Relaxed structures from a DFT study of HCO adsorbed on Mo(110) precovered with 2.3 (Cp) per nm²

They can include metastable forms and reference structures, such as a clean host or a free molecule. Learned potentials proposed many of the starting structures, and made any amorphous part.

A slab (C21H21Mo100O), relaxed in rev-vdW-DF2 with the first 50 atoms held:
143
Lattice="13.6343 0 0 -4.5448 12.8545 0 0 0 22.5" pbc="T T F"
Mo 0 0 6
Mo 2.727 0 6
Mo 5.454 0 6
Mo 8.181 0 6
Mo 10.907 0 6
Mo -0.909 2.571 6
Mo 1.818 2.571 6
Mo 4.545 2.571 6
Mo 7.272 2.571 6
Mo 9.998 2.571 6
Mo -1.818 5.142 6
Mo 0.909 5.142 6
Mo 3.636 5.142 6
Mo 6.363 5.142 6
Mo 9.089 5.142 6
Mo -2.727 7.713 6
Mo 0 7.713 6
Mo 2.727 7.713 6
Mo 5.454 7.713 6
Mo 8.181 7.713 6
Mo -3.636 10.284 6
Mo -0.909 10.284 6
Mo 1.818 10.284 6
Mo 4.545 10.284 6
Mo 7.272 10.284 6
Mo 0.909 1.286 8.226
Mo 3.636 1.286 8.226
Mo 6.363 1.286 8.226
Mo 9.089 1.286 8.226
Mo 11.816 1.286 8.226
Mo 0 3.856 8.226
Mo 2.727 3.856 8.226
Mo 5.454 3.856 8.226
Mo 8.181 3.856 8.226
Mo 10.907 3.856 8.226
Mo -0.909 6.427 8.226
Mo 1.818 6.427 8.226
Mo 4.545 6.427 8.226
Mo 7.272 6.427 8.226
Mo 9.999 6.427 8.226
Mo -1.818 8.998 8.226
Mo 0.909 8.998 8.226
Mo 3.636 8.998 8.226
Mo 6.363 8.998 8.226
Mo 9.089 8.998 8.226
Mo -2.727 11.569 8.226
Mo 0 11.569 8.226
Mo 2.727 11.569 8.226
Mo 5.454 11.569 8.226
Mo 8.181 11.569 8.226
Mo -0.012 0.039 10.417
Mo 1.845 2.585 10.446
Mo 7.267 2.563 10.406
Mo 0.892 5.14 10.438
Mo 9.081 5.128 10.448
Mo -2.733 7.73 10.435
Mo 2.732 7.721 10.44
Mo 5.459 7.698 10.438
Mo -0.913 10.262 10.441
Mo 0.896 12.838 10.433
Mo 6.374 12.819 10.444
Mo 8.186 0.013 10.468
Mo -0.909 2.586 10.488
Mo 4.566 2.564 10.456
Mo 10.017 2.553 10.468
Mo 6.341 5.148 10.457
Mo 3.611 5.157 10.457
Mo 11.804 5.158 10.482
Mo 0.007 7.703 10.481
Mo 8.196 7.704 10.476
Mo 1.815 10.284 10.451
Mo 4.548 10.297 10.459
Mo 7.26 10.269 10.462
Mo 9.981 10.309 10.481
Mo -1.828 12.848 10.46
Mo 9.147 1.273 12.548
Mo 2.774 3.858 12.53
Mo 5.426 3.906 12.538
Mo 0.997 1.347 12.648
Mo -0.019 3.843 12.601
Mo 8.191 3.891 12.578
Mo -0.927 6.433 12.55
Mo -1.839 9.021 12.562
Mo 3.576 8.955 12.582
Mo 6.404 8.977 12.622
Mo 9.065 9.042 12.596
Mo -2.732 11.567 12.599
Mo 0.029 11.584 12.613
Mo 5.414 11.557 12.641
Mo 3.691 1.27 12.685
Mo 6.395 1.333 12.675
Mo 11.75 1.298 12.748
Mo 10.824 3.888 12.721
Mo 1.784 6.38 12.696
Mo 7.246 6.4 12.699
Mo 4.54 6.484 12.697
Mo 10.004 6.472 12.723
Mo 0.929 8.977 12.673
Mo 2.721 11.605 12.66
Mo 8.27 11.734 12.702
C 7.706 10.139 14.086
O 6.289 10.329 14.214
C 0.021 2.233 14.648
C 9.275 4.091 14.647
C 8.026 4.936 14.638
C 3.76 7.839 14.632
C 2.534 8.715 14.64
C 1.1 11.889 14.639
C -4.121 12.767 14.649
C -0.117 12.78 14.637
C 12.56 0.126 14.692
C 4.933 1.318 14.733
C 2.275 12.796 14.723
C 1.065 1.228 14.819
C 12.326 1.589 14.817
C 10.413 5.035 14.776
C 8.476 6.344 14.765
C 3.275 6.446 14.759
C 1.371 7.8 14.752
C 6.371 1.301 14.911
C 1.843 6.448 14.941
H 0.187 3.27 15
C 9.906 6.379 14.961
H 8.134 9.898 15.082
H 3.242 12.475 15.126
H 4.341 2.138 15.152
H 9.274 3.17 15.24
H 7.167 4.601 15.23
H 11.372 4.744 15.216
H 3.89 5.639 15.168
H 7.839 7.133 15.178
H 0.406 8.113 15.164
H 4.632 8.173 15.204
H -3.679 11.898 15.157
H 2.568 9.615 15.26
H 1.07 11.007 15.285
H 7.381 12.323 15.29
H -0.969 12.475 15.253
H 1.978 1.379 15.396
H 6.942 2.082 15.41
H 1.28 5.658 15.434
H 10.442 7.182 15.463
H 11.612 1.969 15.555

A slab (C21H21Mo100O), relaxed in rev-vdW-DF2 with the first 50 atoms held:
143
Lattice="13.6343 0 0 -4.5448 12.8545 0 0 0 22.5" pbc="T T F"
Mo 0 0 6
Mo 2.727 0 6
Mo 5.454 0 6
Mo 8.181 0 6
Mo 10.907 0 6
Mo -0.909 2.571 6
Mo 1.818 2.571 6
Mo 4.545 2.571 6
Mo 7.272 2.571 6
Mo 9.998 2.571 6
Mo -1.818 5.142 6
Mo 0.909 5.142 6
Mo 3.636 5.142 6
Mo 6.363 5.142 6
Mo 9.089 5.142 6
Mo -2.727 7.713 6
Mo 0 7.713 6
Mo 2.727 7.713 6
Mo 5.454 7.713 6
Mo 8.181 7.713 6
Mo -3.636 10.284 6
Mo -0.909 10.284 6
Mo 1.818 10.284 6
Mo 4.545 10.284 6
Mo 7.272 10.284 6
Mo 0.909 1.286 8.226
Mo 3.636 1.286 8.226
Mo 6.363 1.286 8.226
Mo 9.089 1.286 8.226
Mo 11.816 1.286 8.226
Mo 0 3.856 8.226
Mo 2.727 3.856 8.226
Mo 5.454 3.856 8.226
Mo 8.181 3.856 8.226
Mo 10.907 3.856 8.226
Mo -0.909 6.427 8.226
Mo 1.818 6.427 8.226
Mo 4.545 6.427 8.226
Mo 7.272 6.427 8.226
Mo 9.999 6.427 8.226
Mo -1.818 8.998 8.226
Mo 0.909 8.998 8.226
Mo 3.636 8.998 8.226
Mo 6.363 8.998 8.226
Mo 9.089 8.998 8.226
Mo -2.727 11.569 8.226
Mo 0 11.569 8.226
Mo 2.727 11.569 8.226
Mo 5.454 11.569 8.226
Mo 8.181 11.569 8.226
Mo 5.46 0.017 10.438
Mo 13.619 0.017 10.432
Mo -0.901 2.587 10.449
Mo 1.821 2.562 10.436
Mo 4.542 2.572 10.449
Mo 7.26 2.594 10.427
Mo 3.622 5.127 10.447
Mo 9.102 5.105 10.421
Mo 5.455 7.709 10.43
Mo -0.899 10.296 10.404
Mo 2.719 -0.001 10.473
Mo 8.178 0.019 10.454
Mo 10.01 2.552 10.472
Mo -1.82 5.147 10.472
Mo 0.896 5.159 10.458
Mo 6.352 5.156 10.469
Mo -2.714 7.706 10.451
Mo 0.023 7.716 10.456
Mo 2.749 7.706 10.455
Mo 8.188 7.699 10.48
Mo -3.635 10.288 10.464
Mo 1.808 10.3 10.465
Mo 4.542 10.289 10.486
Mo 7.287 10.257 10.494
Mo 6.369 12.827 10.457
Mo 8.167 3.83 12.538
Mo 7.308 6.416 12.541
Mo 0.955 8.989 12.541
Mo -2.767 11.562 12.532
Mo 6.335 1.275 12.615
Mo 9.065 1.266 12.558
Mo -0.053 3.792 12.608
Mo 2.764 3.879 12.595
Mo 9.995 6.365 12.607
Mo -1.823 8.994 12.552
Mo 3.607 9.011 12.556
Mo 8.226 11.516 12.63
Mo 5.392 11.576 12.605
Mo 11.786 1.238 12.661
Mo 0.885 1.3 12.655
Mo 3.645 1.263 12.655
Mo 10.934 3.829 12.708
Mo 5.419 3.889 12.669
Mo 1.822 6.374 12.699
Mo 4.572 6.48 12.678
Mo 6.403 8.972 12.654
Mo -0.02 11.544 12.675
Mo 2.716 11.606 12.713
Mo -0.855 6.501 12.769
Mo 9.144 8.921 12.805
O 6.69 10.65 14.087
C 7.916 9.932 14.243
C 6.474 0.085 14.644
C 5.273 0.997 14.644
C 0.107 2.549 14.619
C 3.813 4.17 14.638
C 2.601 5.076 14.623
C 4.086 0.111 14.725
C -0.41 1.161 14.712
C -1.105 3.446 14.661
C 4.993 5.064 14.74
C 3.122 6.458 14.743
C 9.966 7.491 14.689
C -1.374 8.163 14.671
C -2.78 8.689 14.651
C 1.404 11.556 14.749
C 11.352 2.553 14.755
C 10.843 6.292 14.763
C 11.794 1.186 14.902
C 4.551 6.425 14.928
C -1.394 6.72 14.898
C -0.033 11.598 14.91
H 0.183 0.328 15.1
H 3.125 0.445 15.133
H 5.956 4.734 15.144
H 2.526 7.281 15.148
H -0.576 8.757 15.127
H 7.338 0.375 15.248
H 0.967 2.831 15.237
H 10.392 2.872 15.173
H 1.741 4.784 15.236
H 1.99 10.738 15.177
H 11.211 0.377 15.342
H 5.316 1.887 15.279
H 3.767 3.282 15.278
H -1.059 4.323 15.309
H 10.483 5.407 15.293
H 9.057 7.494 15.295
H -3.003 9.554 15.285
H 8.127 9.867 15.329
H 5.138 7.213 15.397
H -0.624 10.833 15.413
H -0.693 6.25 15.595

A slab (C21H21Mo100O), relaxed in rev-vdW-DF2 with the first 50 atoms held:
143
Lattice="13.6343 0 0 -4.5448 12.8545 0 0 0 22.5" pbc="T T F"
Mo 0 0 6
Mo 2.727 0 6
Mo 5.454 0 6
Mo 8.181 0 6
Mo 10.907 0 6
Mo -0.909 2.571 6
Mo 1.818 2.571 6
Mo 4.545 2.571 6
Mo 7.272 2.571 6
Mo 9.998 2.571 6
Mo -1.818 5.142 6
Mo 0.909 5.142 6
Mo 3.636 5.142 6
Mo 6.363 5.142 6
Mo 9.089 5.142 6
Mo -2.727 7.713 6
Mo 0 7.713 6
Mo 2.727 7.713 6
Mo 5.454 7.713 6
Mo 8.181 7.713 6
Mo -3.636 10.284 6
Mo -0.909 10.284 6
Mo 1.818 10.284 6
Mo 4.545 10.284 6
Mo 7.272 10.284 6
Mo 0.909 1.286 8.226
Mo 3.636 1.286 8.226
Mo 6.363 1.286 8.226
Mo 9.089 1.286 8.226
Mo 11.816 1.286 8.226
Mo 0 3.856 8.226
Mo 2.727 3.856 8.226
Mo 5.454 3.856 8.226
Mo 8.181 3.856 8.226
Mo 10.907 3.856 8.226
Mo -0.909 6.427 8.226
Mo 1.818 6.427 8.226
Mo 4.545 6.427 8.226
Mo 7.272 6.427 8.226
Mo 9.999 6.427 8.226
Mo -1.818 8.998 8.226
Mo 0.909 8.998 8.226
Mo 3.636 8.998 8.226
Mo 6.363 8.998 8.226
Mo 9.089 8.998 8.226
Mo -2.727 11.569 8.226
Mo 0 11.569 8.226
Mo 2.727 11.569 8.226
Mo 5.454 11.569 8.226
Mo 8.181 11.569 8.226
Mo 8.176 0.021 10.446
Mo 10.027 2.562 10.44
Mo 0.891 5.133 10.449
Mo 9.085 5.131 10.448
Mo 6.337 5.168 10.45
Mo -2.709 7.723 10.44
Mo 5.458 7.736 10.421
Mo -0.912 10.304 10.44
Mo 7.265 10.271 10.446
Mo -1.848 12.829 10.41
Mo 9.08 12.836 10.44
Mo -0.883 2.558 10.457
Mo 1.845 2.562 10.452
Mo 4.574 2.564 10.475
Mo 7.268 2.585 10.482
Mo 3.624 5.14 10.504
Mo 11.802 5.148 10.454
Mo 0.019 7.725 10.462
Mo 2.754 7.703 10.46
Mo 8.195 7.698 10.461
Mo 1.821 10.278 10.456
Mo 4.528 10.309 10.455
Mo 9.989 10.271 10.46
Mo 0.917 12.844 10.472
Mo 6.368 12.852 10.456
Mo 10.939 3.808 12.541
Mo -0.015 3.863 12.529
Mo 8.214 3.882 12.536
Mo 6.397 8.977 12.541
Mo 3.644 1.255 12.585
Mo 9.085 1.264 12.625
Mo 2.792 3.886 12.641
Mo 7.231 6.421 12.553
Mo 3.602 8.897 12.601
Mo -1.834 8.982 12.613
Mo 0.915 8.998 12.571
Mo 5.407 11.541 12.634
Mo -0.02 11.577 12.557
Mo 8.2 11.583 12.618
Mo 11.855 1.245 12.677
Mo 0.947 1.321 12.679
Mo 5.458 3.864 12.691
Mo -0.962 6.442 12.691
Mo 1.729 6.363 12.685
Mo 9.976 6.388 12.704
Mo 9.117 8.952 12.673
Mo 2.714 11.545 12.712
Mo -2.751 11.592 12.651
Mo 6.445 1.298 12.816
Mo 4.632 6.458 12.772
C 4.214 2.544 14.156
O 5.622 2.62 14.348
C 2.243 7.947 14.513
C -1.676 7.798 14.643
C 3.761 7.79 14.623
C 9.328 11.864 14.641
C 8.088 12.717 14.647
C 9.215 0.207 14.674
C 7.951 1.004 14.702
C 13.095 1.266 14.745
C -2.186 6.406 14.745
C 9.57 7.79 14.743
C -2.887 8.691 14.653
C 4.266 11.636 14.724
C -3.159 12.798 14.74
C 6.837 0.027 14.798
C 2.708 5.666 14.824
C 1.647 6.64 14.85
C 0.895 1.288 14.921
C 4.013 6.345 14.863
C 10.014 6.43 14.939
H 1.752 8.836 14.943
C 2.835 11.544 14.93
H 3.703 2.831 15.096
H 8.602 8.116 15.138
H 4.93 10.85 15.106
H -2.183 12.507 15.138
H 5.876 0.283 15.25
H 12.475 2.071 15.151
H 2.568 4.667 15.246
H -1.592 5.584 15.158
H 4.35 8.501 15.217
H 10.053 0.554 15.283
H 7.914 1.925 15.289
H -0.821 8.104 15.254
H -2.848 9.58 15.289
H 9.318 10.967 15.266
H 7.254 12.381 15.268
H 1.454 2.092 15.393
H 9.438 5.65 15.433
H 0.718 6.523 15.405
H 4.799 6.011 15.546
H 2.341 10.741 15.474

A slab (C21H21Mo100O), relaxed in rev-vdW-DF2 with the first 50 atoms held:
143
Lattice="13.6343 0 0 -4.5448 12.8545 0 0 0 22.5" pbc="T T F"
Mo 0 0 6
Mo 2.727 0 6
Mo 5.454 0 6
Mo 8.181 0 6
Mo 10.907 0 6
Mo -0.909 2.571 6
Mo 1.818 2.571 6
Mo 4.545 2.571 6
Mo 7.272 2.571 6
Mo 9.998 2.571 6
Mo -1.818 5.142 6
Mo 0.909 5.142 6
Mo 3.636 5.142 6
Mo 6.363 5.142 6
Mo 9.089 5.142 6
Mo -2.727 7.713 6
Mo 0 7.713 6
Mo 2.727 7.713 6
Mo 5.454 7.713 6
Mo 8.181 7.713 6
Mo -3.636 10.284 6
Mo -0.909 10.284 6
Mo 1.818 10.284 6
Mo 4.545 10.284 6
Mo 7.272 10.284 6
Mo 0.909 1.286 8.226
Mo 3.636 1.286 8.226
Mo 6.363 1.286 8.226
Mo 9.089 1.286 8.226
Mo 11.816 1.286 8.226
Mo 0 3.856 8.226
Mo 2.727 3.856 8.226
Mo 5.454 3.856 8.226
Mo 8.181 3.856 8.226
Mo 10.907 3.856 8.226
Mo -0.909 6.427 8.226
Mo 1.818 6.427 8.226
Mo 4.545 6.427 8.226
Mo 7.272 6.427 8.226
Mo 9.999 6.427 8.226
Mo -1.818 8.998 8.226
Mo 0.909 8.998 8.226
Mo 3.636 8.998 8.226
Mo 6.363 8.998 8.226
Mo 9.089 8.998 8.226
Mo -2.727 11.569 8.226
Mo 0 11.569 8.226
Mo 2.727 11.569 8.226
Mo 5.454 11.569 8.226
Mo 8.181 11.569 8.226
Mo 2.746 0.01 10.434
Mo 10.918 0.001 10.425
Mo 7.253 2.546 10.443
Mo 4.527 2.593 10.446
Mo 12.7 2.576 10.429
Mo 0.892 5.128 10.444
Mo 6.373 5.129 10.44
Mo 9.065 5.131 10.411
Mo 2.723 7.705 10.41
Mo -0.909 10.315 10.428
Mo 4.543 10.262 10.444
Mo 5.471 0.011 10.47
Mo 1.811 2.568 10.469
Mo 9.978 2.574 10.461
Mo 11.799 5.146 10.483
Mo 3.625 5.159 10.453
Mo -2.7 7.717 10.469
Mo 0.02 7.715 10.466
Mo 5.481 7.694 10.463
Mo 8.205 7.715 10.502
Mo -3.621 10.267 10.468
Mo 1.808 10.292 10.458
Mo 7.268 10.28 10.477
Mo -4.529 12.845 10.465
Mo 3.665 12.834 10.474
Mo 6.373 1.255 12.541
Mo 9.106 1.265 12.546
Mo 11.83 1.279 12.544
Mo 5.412 3.864 12.538
Mo 4.6 6.417 12.528
Mo 0.886 9.067 12.543
Mo 0.837 1.286 12.578
Mo 8.103 3.791 12.627
Mo -0.008 3.909 12.645
Mo -1.773 8.98 12.623
Mo 3.682 9.026 12.572
Mo 8.21 11.547 12.554
Mo 3.639 1.311 12.67
Mo 2.677 3.873 12.676
Mo 10.887 3.862 12.667
Mo 9.965 6.29 12.725
Mo 7.311 6.424 12.727
Mo -0.864 6.453 12.711
Mo 1.873 6.484 12.654
Mo 6.363 8.969 12.714
Mo 9.103 9.078 12.655
Mo 2.757 11.514 12.711
Mo -2.683 11.649 12.671
Mo 0.015 11.58 12.68
Mo 5.495 11.593 12.713
C -2.519 7.452 14.121
O 10.538 8.748 14.233
C 1.163 4.197 14.64
C 9.939 4.941 14.648
C 4.743 9.228 14.627
C 3.511 10.102 14.635
C 1.755 0.372 14.667
C 9.364 3.573 14.716
C 7.549 5.04 14.716
C -0.02 5.144 14.653
C 2.372 5.058 14.711
C 8.756 5.901 14.671
C 3.066 1.045 14.793
C 0.55 6.514 14.754
C 5.904 10.147 14.753
C -1.208 11.538 14.79
C 3.995 11.498 14.766
C -0.482 12.82 14.761
H 0.812 0.876 14.949
C 7.94 3.661 14.88
C 1.979 6.435 14.901
C -2.632 11.8 14.88
C 5.429 11.499 14.951
H 9.929 2.716 15.092
H 3.331 4.7 15.102
H 6.587 5.391 15.104
H -2.188 7.127 15.128
H 5.037 0.078 15.238
H -0.001 7.354 15.18
H 4.728 8.313 15.23
H 2.653 9.78 15.235
H 6.862 9.83 15.178
H -0.772 10.619 15.184
H 3.381 12.297 15.193
H 7.305 2.873 15.284
H 1.11 3.313 15.283
H -0.856 4.878 15.308
H 10.763 5.175 15.333
H -3.352 11.127 15.345
H 3.202 1.921 15.433
H 8.817 6.755 15.355
H 2.596 7.199 15.37
H 5.99 12.284 15.453

A slab (C20H20Mo100), relaxed in rev-vdW-DF2 with the first 50 atoms held:
140
Lattice="13.6343 0 0 -4.5448 12.8545 0 0 0 22.5" pbc="T T F"
Mo 0 0 6
Mo 2.727 0 6
Mo 5.454 0 6
Mo 8.181 0 6
Mo 10.907 0 6
Mo -0.909 2.571 6
Mo 1.818 2.571 6
Mo 4.545 2.571 6
Mo 7.272 2.571 6
Mo 9.998 2.571 6
Mo -1.818 5.142 6
Mo 0.909 5.142 6
Mo 3.636 5.142 6
Mo 6.363 5.142 6
Mo 9.089 5.142 6
Mo -2.727 7.713 6
Mo 0 7.713 6
Mo 2.727 7.713 6
Mo 5.454 7.713 6
Mo 8.181 7.713 6
Mo -3.636 10.284 6
Mo -0.909 10.284 6
Mo 1.818 10.284 6
Mo 4.545 10.284 6
Mo 7.272 10.284 6
Mo 0.909 1.286 8.226
Mo 3.636 1.286 8.226
Mo 6.363 1.286 8.226
Mo 9.089 1.286 8.226
Mo 11.816 1.286 8.226
Mo 0 3.856 8.226
Mo 2.727 3.856 8.226
Mo 5.454 3.856 8.226
Mo 8.181 3.856 8.226
Mo 10.907 3.856 8.226
Mo -0.909 6.427 8.226
Mo 1.818 6.427 8.226
Mo 4.545 6.427 8.226
Mo 7.272 6.427 8.226
Mo 9.999 6.427 8.226
Mo -1.818 8.998 8.226
Mo 0.909 8.998 8.226
Mo 3.636 8.998 8.226
Mo 6.363 8.998 8.226
Mo 9.089 8.998 8.226
Mo -2.727 11.569 8.226
Mo 0 11.569 8.226
Mo 2.727 11.569 8.226
Mo 5.454 11.569 8.226
Mo 8.181 11.569 8.226
Mo 8.187 0.017 10.44
Mo 1.839 2.575 10.448
Mo 10.028 2.567 10.438
Mo 0.885 5.137 10.445
Mo 9.083 5.129 10.447
Mo -2.711 7.726 10.441
Mo 5.457 7.734 10.423
Mo -0.914 10.31 10.442
Mo 7.268 10.268 10.45
Mo 9.085 12.84 10.443
Mo 2.716 0.014 10.459
Mo -0.884 2.56 10.459
Mo 4.566 2.561 10.47
Mo 7.282 2.581 10.454
Mo 3.619 5.14 10.493
Mo 6.336 5.156 10.467
Mo 11.794 5.152 10.451
Mo 0.016 7.726 10.461
Mo 2.754 7.706 10.453
Mo 8.197 7.697 10.461
Mo 1.819 10.273 10.455
Mo 4.532 10.306 10.461
Mo 9.995 10.282 10.46
Mo 0.929 12.84 10.463
Mo 6.369 12.85 10.46
Mo 10.916 3.807 12.544
Mo -0.035 3.878 12.523
Mo 6.396 8.967 12.543
Mo 3.689 1.29 12.557
Mo 9.095 1.265 12.617
Mo 5.503 3.812 12.603
Mo 2.77 3.886 12.617
Mo 8.169 3.859 12.566
Mo 7.231 6.418 12.565
Mo 3.609 8.902 12.607
Mo -1.835 8.983 12.617
Mo 0.916 9 12.576
Mo 5.409 11.537 12.641
Mo -0.027 11.575 12.554
Mo 8.197 11.588 12.621
Mo 11.861 1.246 12.677
Mo 0.957 1.332 12.69
Mo 6.413 1.285 12.721
Mo -0.963 6.444 12.685
Mo 1.739 6.386 12.663
Mo 9.973 6.384 12.704
Mo 9.121 8.954 12.671
Mo 2.72 11.538 12.703
Mo -2.759 11.598 12.668
Mo 4.617 6.454 12.772
C 2.266 7.89 14.54
C -1.659 7.797 14.65
C 3.784 7.78 14.637
C 9.314 11.87 14.642
C 8.091 12.751 14.639
C 9.173 0.25 14.675
C 7.919 1.062 14.67
C 13.134 1.294 14.738
C 2.819 5.614 14.715
C 9.587 7.786 14.75
C -2.87 8.688 14.662
C 4.209 11.684 14.733
C -3.153 12.781 14.742
C 6.794 0.102 14.756
C -2.166 6.406 14.752
C 1.71 6.552 14.816
C 0.931 1.281 14.933
C 4.095 6.345 14.858
C 10.034 6.428 14.944
C 2.773 11.613 14.923
H 1.75 8.753 14.994
H 12.529 2.111 15.143
H 2.727 4.579 15.084
H 8.618 8.11 15.142
H 4.858 10.899 15.139
H -2.185 12.464 15.144
H 5.822 0.374 15.178
H 7.89 1.993 15.243
H -1.569 5.584 15.159
H -0.794 8.102 15.245
H 4.36 8.508 15.221
H 10.007 0.595 15.292
H -2.834 9.579 15.296
H 9.284 10.976 15.272
H 7.256 12.441 15.273
H 1.504 2.069 15.417
H 9.459 5.643 15.431
H 0.811 6.375 15.407
H 2.257 10.819 15.46
H 4.861 6.018 15.564
